Relaxed structures from a DFT study of Sb on Si's site next to interstitial O in Si (Fd-3m)

They can include metastable forms, forms that only their symmetry keeps from distorting, and reference structures, such as a clean host or a free molecule. Many lattices were held, and may come from another functional. Learned potentials proposed many of the starting structures, and made any amorphous part.

A supercell with the defect (1 O, 1 Sb and 215 Si atoms, charge +1), relaxed in r2SCAN:
217
Lattice="16.3327 0 0 0 0 16.3327 0 -16.3327 0" pbc="T T T"
Si 6.124 -15.651 0.685
Si 0.679 -15.649 0.685
Si 11.561 -15.649 0.694
Si 3.403 -12.929 0.682
Si 8.845 -12.929 0.684
Si 14.286 -12.923 0.694
Si 0.681 -10.213 0.686
Si 6.126 -10.211 0.678
Si 11.568 -10.207 0.685
Si 3.408 -7.497 0.669
Si 8.849 -7.488 0.678
Si 14.289 -7.485 0.686
Si 0.68 -4.769 0.682
Si 6.135 -4.77 0.67
Si 11.567 -4.766 0.683
Si 3.407 -2.042 0.681
Si 8.849 -2.043 0.687
Si 14.288 -2.041 0.685
Si 4.762 -14.29 2.042
Si 10.205 -14.287 2.049
Si 15.651 -14.29 2.044
Si 2.041 -11.575 2.039
Si 7.485 -11.569 2.042
Si 12.926 -11.565 2.05
Si 4.767 -8.852 2.037
Si 15.648 -8.864 2.029
Si 10.209 -8.846 2.042
Si 2.048 -6.141 2.024
Si 7.492 -6.128 2.037
Si 12.929 -6.122 2.043
Si 4.78 -3.407 2.024
Si 10.214 -3.401 2.04
Si 15.652 -3.405 2.039
Si 2.044 -0.68 2.039
Si 7.501 -0.676 2.03
Si 12.929 -0.678 2.044
Si 3.402 -15.652 3.401
Si 8.849 -15.653 3.407
Si 14.291 -15.653 3.404
Si 0.679 -12.929 3.402
Si 6.126 -12.934 3.401
Si 11.57 -12.931 3.409
Si 3.409 -10.225 3.392
Si 8.85 -10.211 3.402
Si 14.29 -10.21 3.408
Si 0.69 -7.522 3.368
Si 6.135 -7.496 3.393
Si 11.572 -7.487 3.402
Si 3.423 -4.784 3.37
Si 8.863 -4.771 3.392
Si 14.291 -4.763 3.401
Si 0.684 -2.046 3.393
Si 6.159 -2.05 3.369
Si 11.568 -2.041 3.402
Si 2.044 -8.875 4.742
Si 15.651 -6.18 4.706
Si 4.776 -6.136 4.748
Si 2.064 -3.423 4.716
Si 7.513 -3.404 4.742
Si 4.817 -0.678 4.708
Si 2.038 -14.287 4.762
Si 7.487 -14.291 4.763
Si 12.933 -14.294 4.768
Si 4.766 -11.577 4.761
Si 10.209 -11.57 4.765
Si 15.65 -11.574 4.767
Si 7.491 -8.851 4.761
Si 12.93 -8.847 4.764
Si 10.216 -6.126 4.762
Si 12.927 -3.397 4.763
Si 10.214 -0.678 4.766
Si 15.658 -0.686 4.755
Si 0.719 -4.856 6.019
Si 3.489 -2.076 6.022
Si 0.676 -15.653 6.119
Si 6.127 -15.655 6.122
Si 11.58 -15.659 6.133
Si 3.401 -12.933 6.125
Si 8.849 -12.934 6.122
Si 14.297 -12.941 6.133
Si 0.681 -10.215 6.122
Si 6.134 -10.222 6.117
Si 11.572 -10.211 6.123
Si 3.426 -7.531 6.09
Si 8.86 -7.495 6.117
Si 14.293 -7.487 6.123
Si 6.169 -4.786 6.09
Si 11.572 -4.762 6.125
Si 8.854 -2.043 6.122
Si 14.294 -2.038 6.12
Si 15.648 -3.546 7.326
Si 2.182 -0.67 7.332
Si 2.049 -6.19 7.433
Si 4.828 -3.406 7.432
Si 4.762 -14.293 7.485
Si 10.209 -14.291 7.485
Si 15.645 -14.301 7.515
Si 2.041 -11.572 7.486
Si 7.49 -11.574 7.483
Si 12.93 -11.569 7.485
Si 4.778 -8.869 7.479
Si 15.651 -8.853 7.48
Si 10.214 -8.85 7.483
Si 7.508 -6.137 7.479
Si 12.934 -6.121 7.487
Si 10.213 -3.401 7.486
Si 7.493 -0.678 7.48
Si 12.942 -0.673 7.516
Si 0.819 -2.181 8.422
Si 3.575 -4.934 8.7
Si 3.398 -15.659 8.846
Si 8.848 -15.649 8.847
Si 6.125 -12.931 8.845
Si 11.513 -12.875 8.845
Si 3.406 -10.216 8.844
Si 8.839 -10.2 8.841
Si 14.287 -10.209 8.847
Si 0.688 -7.504 8.843
Si 6.161 -7.523 8.832
Si 11.57 -7.486 8.845
Si 8.855 -4.767 8.844
Si 14.302 -4.755 8.847
Si 6.145 -2.049 8.841
Si 14.156 -15.515 8.895
Si 0.674 -12.926 8.851
Si 11.565 -2.035 8.851
O 16.204 -1.278 9.34
Si 2.02 -14.296 10.208
Si 7.495 -14.278 10.205
Si 12.828 -14.188 10.247
Si 4.763 -11.573 10.207
Si 15.645 -11.565 10.212
Si 10.176 -11.537 10.215
Si 2.044 -8.86 10.206
Si 7.498 -8.858 10.211
Si 12.918 -8.856 10.206
Si 4.826 -6.187 10.214
Si 15.624 -6.164 10.191
Si 10.213 -6.124 10.207
Sb 2.119 -3.482 10.186
Si 7.5 -3.405 10.206
Si 12.937 -3.378 10.211
Si 4.804 -0.652 10.189
Si 10.205 -0.673 10.212
Si 15.383 -0.417 10.439
Si 6.144 -15.633 11.573
Si 11.533 -15.63 11.589
Si 3.399 -12.938 11.563
Si 8.836 -12.915 11.575
Si 14.267 -12.894 11.589
Si 0.677 -10.211 11.572
Si 6.121 -10.208 11.567
Si 11.553 -10.198 11.576
Si 3.398 -7.494 11.564
Si 8.847 -7.482 11.567
Si 14.271 -7.506 11.574
Si 6.133 -4.76 11.564
Si 11.577 -4.759 11.563
Si 8.849 -2.039 11.572
Si 0.649 -15.562 11.654
Si 0.558 -4.868 11.675
Si 14.195 -2.006 11.663
Si 3.507 -1.921 11.671
Si 4.762 -14.288 12.929
Si 10.183 -14.273 12.948
Si 2.04 -11.573 12.928
Si 7.477 -11.562 12.935
Si 12.912 -11.544 12.949
Si 15.649 -8.851 12.933
Si 4.763 -8.848 12.93
Si 10.201 -8.838 12.935
Si 7.487 -6.124 12.93
Si 12.927 -6.123 12.929
Si 10.211 -3.4 12.928
Si 7.49 -0.678 12.932
Si 15.618 -14.225 12.993
Si 2.046 -6.152 12.961
Si 4.791 -3.407 12.96
Si 15.611 -3.37 12.964
Si 2.011 -0.643 12.962
Si 12.858 -0.646 13
Si 3.405 -15.637 14.307
Si 8.834 -15.646 14.305
Si 14.271 -15.634 14.321
Si 0.675 -12.896 14.324
Si 6.12 -12.928 14.293
Si 11.56 -12.922 14.301
Si 3.402 -10.213 14.287
Si 8.844 -10.206 14.293
Si 14.284 -10.196 14.305
Si 0.674 -7.506 14.311
Si 6.126 -7.487 14.286
Si 11.566 -7.482 14.294
Si 3.399 -4.761 14.298
Si 8.851 -4.764 14.287
Si 14.273 -4.767 14.309
Si 0.676 -2.039 14.312
Si 6.144 -2.036 14.31
Si 11.53 -2.038 14.328
Si 4.768 -6.129 15.647
Si 2.036 -14.282 15.66
Si 7.477 -14.285 15.659
Si 12.915 -14.276 15.675
Si 4.762 -11.568 15.652
Si 10.203 -11.563 15.658
Si 15.642 -11.552 15.672
Si 2.044 -8.863 15.656
Si 7.485 -8.846 15.652
Si 12.924 -8.838 15.659
Si 10.207 -6.123 15.652
Si 15.65 -6.126 15.656
Si 2.042 -3.402 15.66
Si 7.501 -3.404 15.656
Si 12.919 -3.397 15.662
Si 4.765 -0.678 15.656
Si 10.189 -0.671 15.674
Si 15.643 -0.671 15.661
